Relaxed crystal structures

KPt2In (I-42d), relaxed in r2SCAN+rVV10:
{"group": "I-42d", "cell": {"a": 7.752, "c": 5.85}, "sites": [["K", "4a", 0, 0, 0], ["In", "4b", 0, 0, 0.5], ["Pt", "8d", 0.2918, 0.25, 0.125]]}

InTaN2 (I-42d), relaxed in r2SCAN+rVV10:
{"group": "I-42d", "cell": {"a": 5.793, "c": 8.723}, "sites": [["Ta", "4a", 0, 0, 0], ["In", "4b", 0, 0, 0.5], ["N", "8d", 0.1134, 0.25, 0.125]]}

InGaTe2 (I-42d), relaxed in r2SCAN+rVV10:
{"group": "I-42d", "cell": {"a": 7.739, "c": 8.661}, "sites": [["Ga", "4a", 0, 0, 0], ["In", "4b", 0, 0, 0.5], ["Te", "8d", 0.1827, 0.25, 0.125]]}

InBP2 (I-42d), relaxed in r2SCAN+rVV10:
{"group": "I-42d", "cell": {"a": 5.33, "c": 9.75}, "sites": [["B", "4a", 0, 0, 0], ["In", "4b", 0, 0, 0.5], ["P", "8d", 0.1683, 0.25, 0.125]]}
